Relaxed structures: P63/mmc Os(0001) on P-4m2 AlInAs2(100) [zincblende (110)]

15 cells of Os(0001) on 4 of AlInAs2(100), with [11-20] along [010]; the film is strained by +1.1% and −0.1% in the plane and −0.1% along its normal. The learned potential PET-MAD placed the film on the substrate, for up to three pairs of terminations. DFT then relaxed up to 6 Å on each side of the interface, with the rest of the substrate held and the rest of the film rigid, and the same atoms of each slab alone.

The interface (Al24As48In24Os90), relaxed in r2SCAN+rVV10:
186
Lattice="-8.2796 0 0 -4.1398 -11.7964 0 0 0 50.4" pbc="T T F"
As -10.351 -7.72 7.339
As -6.212 -7.72 7.339
As -6.212 -1.822 7.339
As -2.072 -1.822 7.339
In -8.281 -6.338 7.994
In -4.142 -6.338 7.994
In -8.281 -0.44 7.994
In -4.142 -0.44 7.994
Al -10.348 -8.849 9.521
Al -6.208 -8.849 9.521
Al -6.208 -2.951 9.521
Al -2.068 -2.951 9.521
As -8.278 -10.197 9.585
As -4.139 -10.197 9.585
As -8.278 -4.299 9.585
As -4.139 -4.299 9.585
As -10.346 -7.53 11.643
As -6.206 -7.53 11.643
As -6.206 -1.631 11.643
As -2.066 -1.631 11.643
In -8.275 -5.912 11.681
In -4.136 -5.912 11.681
In -8.275 -0.014 11.681
In -4.136 -0.014 11.681
As -8.28 -10.195 13.726
As -4.14 -10.195 13.726
Al -10.35 -8.847 13.726
Al -6.21 -8.847 13.726
As -8.28 -4.297 13.726
As -4.14 -4.297 13.726
Al -6.21 -2.949 13.726
Al -2.07 -2.949 13.726
As -10.35 -7.499 15.796
As -6.21 -7.499 15.796
In -8.28 -5.898 15.796
In -4.14 -5.898 15.796
As -6.21 -1.601 15.796
As -2.07 -1.601 15.796
In -4.14 0 15.796
In 0 0 15.796
As -8.28 -10.195 17.866
As -4.14 -10.195 17.866
Al -10.35 -8.847 17.866
Al -6.21 -8.847 17.866
As -8.28 -4.297 17.866
As -4.14 -4.297 17.866
Al -6.21 -2.949 17.866
Al -2.07 -2.949 17.866
As -10.35 -7.499 19.936
As -6.21 -7.499 19.936
In -8.28 -5.898 19.936
In -4.14 -5.898 19.936
As -6.21 -1.601 19.936
As -2.07 -1.601 19.936
In -4.14 0 19.936
In 0 0 19.936
As -8.28 -10.195 22.006
As -4.14 -10.195 22.006
Al -10.35 -8.847 22.006
Al -6.21 -8.847 22.006
As -8.28 -4.297 22.006
As -4.14 -4.297 22.006
Al -6.21 -2.949 22.006
Al -2.07 -2.949 22.006
As -10.35 -7.499 24.076
As -6.21 -7.499 24.076
In -8.28 -5.898 24.076
In -4.14 -5.898 24.076
As -6.21 -1.601 24.076
As -2.07 -1.601 24.076
In -4.14 0 24.076
In 0 0 24.076
Al -10.519 -9.018 26.028
Al -6.042 -9.017 26.029
As -8.28 -10.096 26.059
As -8.281 -4.141 26.06
As -4.142 -4.244 26.17
Al -6.191 -2.856 26.182
Al -2.093 -2.856 26.181
As -4.141 -10.492 26.374
In -8.282 -5.938 27.847
In -8.28 -11.743 28.027
As -10.318 -7.53 28.017
As -6.245 -7.529 28.017
In -4.141 -5.989 28.102
As -6.297 -1.444 28.221
As -1.987 -1.447 28.22
In -8.281 -0.787 30.035
As -8.282 -10.47 30.439
As -4.144 -9.484 30.415
Al -9.937 -7.895 30.376
Al -6.629 -7.9 30.375
As -4.142 -4.658 30.412
Al -5.545 -2.316 30.366
Al -2.734 -2.314 30.367
As -8.28 -5.374 30.484
Os -8.279 -8.701 32.287
Os -9.645 -11.05 32.422
Os -6.914 -11.049 32.421
Os -4.139 -11.031 32.42
Os -11.095 -8.698 32.422
Os -5.467 -8.697 32.425
Os -9.662 -6.296 32.379
Os -6.896 -6.296 32.38
Os -4.137 -6.279 32.408
Os -5.516 -3.959 32.431
Os -2.762 -3.961 32.429
Os -8.28 -3.943 32.439
Os -6.91 -1.604 32.404
Os -4.14 -1.576 32.4
Os -1.369 -1.604 32.402
Os -11.036 -10.256 34.518
Os -5.523 -10.256 34.517
Os -8.28 -10.249 34.484
Os -9.646 -7.891 34.485
Os -6.914 -7.89 34.486
Os -4.14 -7.874 34.522
Os -8.279 -5.529 34.505
Os -5.518 -5.541 34.494
Os -2.762 -5.541 34.494
Os -6.897 -3.158 34.521
Os -4.138 -3.162 34.498
Os -1.382 -3.159 34.521
Os -8.279 -0.82 34.544
Os -5.535 -0.812 34.511
Os -2.745 -0.812 34.508
Os -9.654 -11.034 36.631
Os -6.904 -11.036 36.63
Os -4.14 -11.035 36.637
Os -11.03 -8.672 36.629
Os -8.278 -8.68 36.623
Os -5.529 -8.672 36.628
Os -9.66 -6.322 36.622
Os -6.899 -6.322 36.623
Os -4.14 -6.317 36.631
Os -8.278 -3.959 36.633
Os -5.516 -3.964 36.631
Os -2.762 -3.965 36.632
Os -6.895 -1.601 36.641
Os -4.138 -1.597 36.632
Os -1.385 -1.6 36.641
Os -11.043 -10.236 38.813
Os -8.283 -10.236 38.813
Os -5.524 -10.236 38.813
Os -9.663 -7.877 38.813
Os -6.903 -7.877 38.813
Os -4.144 -7.877 38.813
Os -8.283 -5.518 38.813
Os -5.524 -5.518 38.813
Os -2.764 -5.518 38.813
Os -6.903 -3.158 38.813
Os -4.144 -3.158 38.813
Os -1.384 -3.158 38.813
Os -8.283 -0.799 38.813
Os -5.524 -0.799 38.813
Os -2.764 -0.799 38.813
Os -9.664 -11.021 40.989
Os -6.904 -11.021 40.989
Os -4.145 -11.021 40.989
Os -11.044 -8.661 40.989
Os -8.284 -8.661 40.989
Os -5.524 -8.661 40.989
Os -9.664 -6.302 40.989
Os -6.904 -6.302 40.989
Os -4.145 -6.302 40.989
Os -8.284 -3.943 40.989
Os -5.525 -3.943 40.989
Os -2.765 -3.943 40.989
Os -6.904 -1.583 40.989
Os -4.145 -1.583 40.989
Os -1.385 -1.583 40.989
Os -11.043 -10.243 43.07
Os -8.283 -10.243 43.07
Os -5.523 -10.243 43.07
Os -9.663 -7.884 43.07
Os -6.903 -7.884 43.07
Os -4.144 -7.884 43.07
Os -8.283 -5.525 43.07
Os -5.523 -5.525 43.07
Os -2.764 -5.525 43.07
Os -6.903 -3.166 43.07
Os -4.144 -3.166 43.07
Os -1.384 -3.166 43.07
Os -8.283 -0.806 43.07
Os -5.523 -0.806 43.07
Os -2.764 -0.806 43.07

The strained slab of P63/mmc Os(0001) alone (Os90), relaxed in r2SCAN+rVV10:
90
Lattice="-8.2796 0 0 -4.1398 -11.7964 0 0 0 24" pbc="T T F"
Os -9.658 -10.934 6.689
Os -6.898 -10.934 6.689
Os -4.138 -10.934 6.689
Os -11.037 -8.575 6.689
Os -8.278 -8.575 6.689
Os -5.518 -8.575 6.689
Os -9.658 -6.215 6.689
Os -6.898 -6.215 6.689
Os -4.138 -6.215 6.689
Os -8.278 -3.856 6.689
Os -5.518 -3.856 6.689
Os -2.758 -3.856 6.689
Os -6.898 -1.497 6.689
Os -4.138 -1.497 6.689
Os -1.378 -1.497 6.689
Os -11.038 -10.147 8.748
Os -8.278 -10.147 8.749
Os -5.518 -10.147 8.749
Os -9.658 -7.788 8.749
Os -6.898 -7.788 8.748
Os -4.138 -7.788 8.748
Os -8.278 -5.429 8.748
Os -5.518 -5.429 8.749
Os -2.758 -5.429 8.749
Os -6.898 -3.07 8.749
Os -4.138 -3.07 8.748
Os -1.378 -3.07 8.748
Os -8.278 -0.71 8.749
Os -5.518 -0.71 8.748
Os -2.758 -0.71 8.748
Os -9.656 -10.935 10.898
Os -6.897 -10.935 10.898
Os -4.137 -10.935 10.898
Os -11.036 -8.576 10.898
Os -8.277 -8.576 10.898
Os -5.517 -8.576 10.898
Os -9.656 -6.217 10.898
Os -6.897 -6.217 10.898
Os -4.137 -6.217 10.898
Os -8.277 -3.857 10.898
Os -5.517 -3.857 10.898
Os -2.757 -3.857 10.898
Os -6.897 -1.498 10.898
Os -4.137 -1.498 10.898
Os -1.377 -1.498 10.898
Os -11.043 -10.145 13.076
Os -8.283 -10.145 13.076
Os -5.523 -10.145 13.076
Os -9.663 -7.785 13.076
Os -6.903 -7.785 13.076
Os -4.143 -7.785 13.076
Os -8.283 -5.426 13.076
Os -5.523 -5.426 13.076
Os -2.763 -5.426 13.076
Os -6.903 -3.067 13.076
Os -4.143 -3.067 13.076
Os -1.383 -3.067 13.076
Os -8.283 -0.708 13.076
Os -5.523 -0.708 13.076
Os -2.763 -0.708 13.076
Os -9.664 -10.929 15.251
Os -6.904 -10.929 15.251
Os -4.144 -10.929 15.251
Os -11.044 -8.57 15.251
Os -8.284 -8.57 15.251
Os -5.524 -8.57 15.251
Os -9.664 -6.211 15.251
Os -6.904 -6.211 15.251
Os -4.144 -6.211 15.251
Os -8.284 -3.851 15.251
Os -5.524 -3.851 15.251
Os -2.764 -3.851 15.251
Os -6.904 -1.492 15.251
Os -4.144 -1.492 15.251
Os -1.384 -1.492 15.251
Os -11.043 -10.152 17.332
Os -8.283 -10.152 17.332
Os -5.523 -10.152 17.332
Os -9.663 -7.793 17.332
Os -6.903 -7.793 17.332
Os -4.143 -7.793 17.332
Os -8.283 -5.433 17.332
Os -5.523 -5.433 17.332
Os -2.763 -5.433 17.332
Os -6.903 -3.074 17.332
Os -4.143 -3.074 17.332
Os -1.383 -3.074 17.332
Os -8.283 -0.715 17.332
Os -5.523 -0.715 17.332
Os -2.763 -0.715 17.332

The interface (Al24As48In24Os90), relaxed in r2SCAN+rVV10:
186
Lattice="-8.2796 0 0 -4.1398 -11.7964 0 0 0 50.4" pbc="T T F"
As -8.284 -10.325 7.182
As -4.144 -10.325 7.182
As -8.284 -4.427 7.182
As -4.144 -4.427 7.182
Al -10.353 -9.241 7.925
Al -6.213 -9.241 7.925
Al -6.213 -3.343 7.925
Al -2.074 -3.343 7.925
In -8.278 -11.762 9.413
In -4.138 -11.762 9.413
In -8.278 -5.864 9.413
In -4.138 -5.864 9.413
As -10.349 -7.475 9.592
As -6.209 -7.475 9.592
As -6.209 -1.577 9.592
As -2.07 -1.577 9.592
As -8.28 -10.22 11.579
As -4.14 -10.22 11.579
Al -10.35 -8.864 11.634
Al -6.21 -8.864 11.634
As -8.28 -4.322 11.579
As -4.14 -4.322 11.579
Al -6.21 -2.966 11.634
Al -2.07 -2.966 11.634
As -10.35 -7.499 13.677
As -6.21 -7.499 13.677
In -8.28 -5.898 13.677
In -4.14 -5.898 13.677
As -6.21 -1.601 13.677
As -2.07 -1.601 13.677
In -4.14 0 13.677
In 0 0 13.677
As -8.28 -10.195 15.747
As -4.14 -10.195 15.747
Al -10.35 -8.847 15.747
Al -6.21 -8.847 15.747
As -8.28 -4.297 15.747
As -4.14 -4.297 15.747
Al -6.21 -2.949 15.747
Al -2.07 -2.949 15.747
As -10.35 -7.499 17.817
As -6.21 -7.499 17.817
In -8.28 -5.898 17.817
In -4.14 -5.898 17.817
As -6.21 -1.601 17.817
As -2.07 -1.601 17.817
In -4.14 0 17.817
In 0 0 17.817
As -8.28 -10.195 19.887
As -4.14 -10.195 19.887
Al -10.35 -8.847 19.887
Al -6.21 -8.847 19.887
As -8.28 -4.297 19.887
As -4.14 -4.297 19.887
Al -6.21 -2.949 19.887
Al -2.07 -2.949 19.887
As -10.35 -7.499 21.957
As -6.21 -7.499 21.957
In -8.28 -5.898 21.957
In -4.14 -5.898 21.957
As -6.21 -1.601 21.957
As -2.07 -1.601 21.957
In -4.14 0 21.957
In 0 0 21.957
As -8.28 -10.195 24.027
As -4.14 -10.195 24.027
Al -10.35 -8.847 24.027
Al -6.21 -8.847 24.027
As -8.28 -4.297 24.027
As -4.14 -4.297 24.027
Al -6.21 -2.949 24.027
Al -2.07 -2.949 24.027
In -8.246 -0.092 25.999
In -4.173 -0.093 25.999
As -10.35 -7.472 26.13
As -6.21 -7.468 26.109
In -8.273 -5.872 26.112
In -4.146 -5.872 26.112
As -6.209 -1.687 26.15
As -2.069 -1.607 26.088
As -8.287 -10.229 27.979
As -4.132 -10.23 27.98
Al -6.209 -8.94 28.09
Al -10.349 -8.892 28.171
As -8.253 -4.236 28.162
As -4.164 -4.235 28.16
Al -2.068 -2.934 28.169
Al -6.209 -2.842 28.385
In -8.029 -11.279 30.296
In -4.402 -11.28 30.296
In -8.806 -5.473 30.363
In -3.62 -5.473 30.363
As -6.208 -8.735 30.624
As -10.35 -8.217 30.562
As -2.069 -2.119 30.562
As -6.21 -1.425 30.55
Os -10.35 -9.781 32.535
Os -2.076 -0.395 32.493
Os -7.57 -9.761 32.553
Os -4.855 -9.761 32.556
Os -8.982 -7.422 32.552
Os -6.214 -7.397 32.62
Os -3.441 -7.424 32.551
Os -7.544 -5.072 32.643
Os -4.881 -5.071 32.643
Os -2.072 -5.081 32.617
Os -6.212 -2.763 32.597
Os -8.982 -2.744 32.577
Os -3.441 -2.745 32.573
Os -7.551 -0.386 32.573
Os -4.875 -0.385 32.574
Os -11.726 -10.579 34.644
Os -8.976 -10.579 34.643
Os -6.212 -10.591 34.634
Os -10.351 -8.227 34.642
Os -3.452 -1.14 34.633
Os -0.692 -1.139 34.631
Os -7.597 -8.214 34.662
Os -4.825 -8.213 34.661
Os -8.958 -5.863 34.681
Os -3.464 -5.863 34.681
Os -6.212 -5.848 34.744
Os -7.599 -3.506 34.703
Os -4.825 -3.506 34.701
Os -2.073 -3.492 34.662
Os -6.212 -1.17 34.678
Os -10.352 -9.788 36.787
Os -7.591 -9.793 36.784
Os -4.832 -9.792 36.783
Os -8.976 -7.437 36.793
Os -6.212 -7.443 36.803
Os -3.449 -7.436 36.792
Os -7.603 -5.067 36.82
Os -4.819 -5.066 36.821
Os -2.071 -5.07 36.802
Os -8.979 -2.698 36.801
Os -6.212 -2.709 36.815
Os -3.445 -2.699 36.803
Os -7.598 -0.35 36.784
Os -4.826 -0.35 36.784
Os -2.072 -0.349 36.778
Os -11.728 -10.589 38.979
Os -8.968 -10.589 38.979
Os -6.208 -10.589 38.979
Os -10.348 -8.229 38.979
Os -7.588 -8.229 38.979
Os -4.828 -8.229 38.979
Os -8.968 -5.87 38.979
Os -6.208 -5.87 38.979
Os -3.448 -5.87 38.979
Os -7.588 -3.511 38.979
Os -4.828 -3.511 38.979
Os -2.068 -3.511 38.979
Os -6.208 -1.152 38.979
Os -3.448 -1.152 38.979
Os -0.688 -1.152 38.979
Os -10.349 -9.804 41.154
Os -7.589 -9.804 41.154
Os -4.829 -9.804 41.154
Os -8.969 -7.445 41.154
Os -6.209 -7.445 41.154
Os -3.449 -7.445 41.154
Os -7.589 -5.086 41.154
Os -4.829 -5.086 41.154
Os -2.069 -5.086 41.154
Os -8.969 -2.727 41.154
Os -6.209 -2.727 41.154
Os -3.449 -2.727 41.154
Os -7.589 -0.367 41.154
Os -4.829 -0.367 41.154
Os -2.069 -0.367 41.154
Os -11.728 -10.582 43.236
Os -8.968 -10.582 43.236
Os -6.208 -10.582 43.236
Os -10.348 -8.222 43.236
Os -7.588 -8.222 43.236
Os -4.828 -8.222 43.236
Os -8.968 -5.863 43.236
Os -6.208 -5.863 43.236
Os -3.448 -5.863 43.236
Os -7.588 -3.504 43.236
Os -4.828 -3.504 43.236
Os -2.068 -3.504 43.236
Os -6.208 -1.145 43.236
Os -3.448 -1.145 43.236
Os -0.688 -1.145 43.236
